Relaxed surfaces of Rb2AgVSe4 (Fddd)

Miller indices refer to the conventional cell with roughly a = 5.9 Å, b = 14.0 Å, c = 24.3 Å. A slab's termination, or an adsorbate's site, needn't be the most stable one. Unless it was free, the lattice is the bulk crystal's, which may come from another functional.

A (001) slab (2 Ag, 4 Rb, 8 Se and 2 V atoms), relaxed in r2SCAN+rVV10:
16
Lattice="5.9727 0 0 2.9864 6.8176 0 0 0 25.0266" pbc="T T F"
Rb 2.24 1.704 8.008
Se 4.994 3.758 8.172
Se 8.444 6.469 8.172
V 3.733 5.113 9.531
Ag 6.719 5.113 9.58
Se 2.493 3.735 10.912
Se 4.973 6.492 10.912
Rb 5.226 1.704 11.17
Rb 3.733 5.113 13.857
Se 3.987 0.326 14.115
Se 6.466 3.083 14.115
Ag 2.24 1.704 15.446
V 5.226 1.704 15.495
Se 0.515 0.349 16.855
Se 3.965 3.06 16.855
Rb 6.719 5.113 17.018

A (011) slab (4 Ag, 8 Rb, 16 Se and 4 V atoms), relaxed in r2SCAN+rVV10:
32
Lattice="5.9727 0 0 0 13.6578 0 0 0 26.1129" pbc="T T F"
Rb 0.428 2.213 8.182
Se 0.976 5.879 8.212
Rb 2.558 9.042 8.182
Se 2.011 12.708 8.212
Se 3.404 3.38 9.452
Se 5.555 10.209 9.452
Ag 5.152 5.256 9.996
Ag 3.807 12.085 9.996
V 2.172 5.229 10.055
V 0.814 12.058 10.055
Se 5.532 0.21 10.76
Se 3.427 7.039 10.76
Se 0.889 4.591 11.858
Se 2.097 11.42 11.858
Rb 2.42 1.438 12.199
Rb 0.566 8.267 12.199
Rb 3.552 5.414 13.914
Rb 5.407 12.243 13.914
Se 5.084 2.26 14.255
Se 3.875 9.089 14.255
Se 0.441 6.641 15.353
Se 2.546 13.47 15.353
Ag 0.821 1.595 16.117
V 3.8 1.622 16.058
Ag 2.166 8.424 16.117
V 5.159 8.451 16.058
Se 2.569 3.472 16.661
Se 0.418 10.301 16.661
Se 4.997 0.972 17.9
Rb 5.544 4.638 17.931
Se 3.962 7.801 17.9
Rb 3.415 11.467 17.931

A (012) slab (6 Ag, 12 Rb, 24 Se and 6 V atoms), relaxed in r2SCAN+rVV10 with the first 22 atoms held:
48
Lattice="5.9727 0 0 2.9864 18.0547 0 0 0 30.9323" pbc="T T F"
Se 2.482 11.628 12.249
Se 3.976 6.967 12.419
Rb 5.226 17.184 13.137
Rb 3.733 3.479 13.326
Se 4.983 13.696 14.045
Se 6.477 9.036 14.214
Ag 2.24 7.105 14.349
V 5.226 7.105 14.349
Se 6.477 5.175 14.484
Se 4.983 0.514 14.653
Rb 3.733 10.731 15.372
Rb 8.212 15.081 15.561
Se 3.976 7.243 16.279
Se 2.482 2.583 16.449
Ag 0.747 0.652 16.583
V 3.733 0.652 16.583
Se 5.469 16.776 16.718
Se 6.962 12.116 16.888
Rb 5.226 4.278 17.606
Rb 6.719 8.628 17.795
Se 4.983 0.79 18.514
Se 3.49 14.184 18.683
Se 0.976 1.837 8.041
Rb 3.443 16.523 8.987
Se 3.503 3.824 9.821
V 2.222 1.905 9.922
Ag 5.193 1.841 9.962
Se 6.403 17.985 10.016
Se 4.91 13.51 10.171
Rb 6.595 5.285 10.884
Rb 5.398 10.168 11.248
Se 0.979 2.028 11.894
V 3.708 13.582 12.12
Ag 6.694 13.563 12.073
Se 8.414 15.502 12.076
V 2.265 12.23 18.813
Se 3.532 10.31 18.857
Ag 5.252 12.249 18.86
Se 2.008 5.729 19.039
Rb 6.548 15.644 19.684
Rb 2.364 2.473 20.048
Se 7.036 12.302 20.762
Se 5.543 7.827 20.916
Ag 3.766 5.916 20.971
V 6.737 5.852 21.01
Se 5.456 3.933 21.111
Rb 2.53 9.289 21.945
Se 2.01 5.92 22.891

A (013) slab (6 Ag, 12 Rb, 24 Se and 6 V atoms), relaxed in r2SCAN+rVV10:
48
Lattice="5.9727 0 0 0 23.6299 0 0 0 26.4673" pbc="T T F"
Se 5.019 11.424 7.979
Se 0.954 23.239 7.979
Se 3.448 1.909 9.382
Se 2.524 13.724 9.382
Rb 5.558 8.395 9.691
Rb 0.414 20.21 9.691
V 2.183 0.026 9.826
Ag 0.824 11.806 9.84
V 3.79 11.841 9.826
Ag 5.149 23.621 9.84
Rb 0.524 3.489 10.018
Rb 5.449 15.304 10.018
Se 2.579 9.928 10.305
Se 3.394 21.743 10.305
Se 4.076 5.64 11.308
Se 1.897 17.455 11.308
Se 0.928 0.483 11.724
Se 5.045 12.298 11.724
Rb 3.699 2.132 12.906
Rb 2.273 13.947 12.906
Se 0.592 7.834 12.961
Se 5.381 19.649 12.961
Ag 2.336 5.92 13.234
V 5.318 5.92 13.234
V 0.654 17.735 13.234
Ag 3.637 17.735 13.234
Se 0.592 4.007 13.506
Se 5.381 15.822 13.506
Rb 3.699 9.709 13.562
Rb 2.273 21.523 13.562
Se 0.928 11.358 14.743
Se 5.045 23.173 14.743
Se 4.076 6.201 15.16
Se 1.897 18.016 15.16
Se 2.579 1.913 16.162
Se 3.394 13.728 16.162
Rb 0.524 8.352 16.45
Rb 5.449 20.167 16.45
Ag 0.824 0.035 16.627
V 3.79 0 16.641
V 2.183 11.815 16.641
Ag 5.149 11.85 16.627
Rb 5.558 3.446 16.776
Rb 0.414 15.261 16.776
Se 3.448 9.932 17.086
Se 2.524 21.747 17.086
Se 5.019 0.417 18.488
Se 0.954 12.232 18.488
